Relaxed surfaces of GeS3Si (P1)

Miller indices refer to the conventional cell with roughly a = 5.6 Å, b = 5.6 Å, c = 15.6 Å, alpha = 90.2°, beta = 90.1°, gamma = 89.6°. A slab's termination, or an adsorbate's site, needn't be the most stable one. Unless it was free, the lattice is the bulk crystal's, which may come from another functional.

A (001) slab (4 Ge, 12 S and 4 Si atoms), relaxed in r2SCAN+rVV10 with the first 8 atoms held:
20
Lattice="5.5655 0 0 0.0721 5.5823 0 0 0 27.0488" pbc="T T F"
Ge 0.268 2.971 12.211
Ge 3.057 5.473 12.286
S 2.708 3.049 12.442
S 5.512 5.37 12.463
S 2.673 0.259 14.634
S 5.478 2.579 14.551
Ge 0.228 0.185 14.81
Ge 3.027 2.687 14.781
S 1.62 1.566 6.876
S 3.936 4.325 6.885
Si 2.741 0.158 8.023
Si 2.777 2.942 8.029
S 3.899 1.533 9.177
S 1.642 4.358 9.163
S 4.206 4.053 17.848
S 1.423 1.756 17.879
Si 2.817 2.919 19.01
Si 5.596 2.919 19.007
S 1.423 4.069 20.145
S 4.207 1.785 20.165

A (001) slab (4 Ge, 12 S and 4 Si atoms), relaxed in r2SCAN+rVV10 with the first 6 atoms held:
20
Lattice="5.5655 0 0 0.0721 5.5823 0 0 0 26.5066" pbc="T T F"
S 1.608 1.512 11.697
S 3.989 4.292 11.705
Si 2.763 0.115 12.823
Si 2.798 2.899 12.808
S 3.931 1.498 13.95
S 1.655 4.308 13.937
S 1.415 1.758 6.899
S 4.185 4.047 6.899
Si 2.801 2.903 8.05
Si 5.583 2.903 8.032
S 4.202 1.734 9.166
S 1.4 4.072 9.166
Ge 0.263 2.957 16.978
Ge 3.033 5.454 17.045
S 2.693 3.031 17.208
S 5.491 5.368 17.151
S 5.456 2.571 19.329
S 2.65 0.245 19.401
Ge 0.203 0.167 19.514
Ge 3.02 2.665 19.558

A (001) slab (8 Ge, 24 S and 8 Si atoms), relaxed in r2SCAN+rVV10 with the first 20 atoms held:
40
Lattice="5.5655 0 0 0.0721 5.5823 0 0 0 42.6857" pbc="T T F"
S 2.673 0.259 14.634
S 5.478 2.579 14.551
Ge 0.228 0.185 14.81
Ge 3.027 2.687 14.781
S 4.214 3.987 17.84
S 1.445 1.67 17.862
Si 0.045 2.839 18.968
Si 2.832 2.838 18.992
S 4.232 1.665 20.099
S 1.428 4.018 20.088
S 1.634 1.453 22.587
S 4.015 4.234 22.595
Si 2.789 0.057 23.713
Si 2.824 2.841 23.698
S 3.957 1.439 24.84
S 1.681 4.25 24.827
Ge 0.294 2.913 27.848
Ge 3.083 5.415 27.923
S 2.734 2.99 28.079
S 5.537 5.311 28.1
S 1.622 1.557 6.867
S 3.939 4.315 6.879
Si 2.743 0.149 8.016
Si 2.778 2.933 8.021
S 3.9 1.524 9.17
S 1.642 4.349 9.154
Ge 0.276 2.97 12.202
Ge 3.057 5.467 12.276
S 2.707 3.044 12.423
S 5.508 5.37 12.446
S 5.5 2.524 30.202
S 2.698 0.199 30.291
Ge 3.056 2.631 30.429
Ge 0.26 0.129 30.454
S 1.438 1.711 33.523
S 4.22 4.01 33.491
Si 0.044 2.876 34.65
Si 2.831 2.875 34.653
S 4.221 1.74 35.808
S 1.437 4.026 35.787
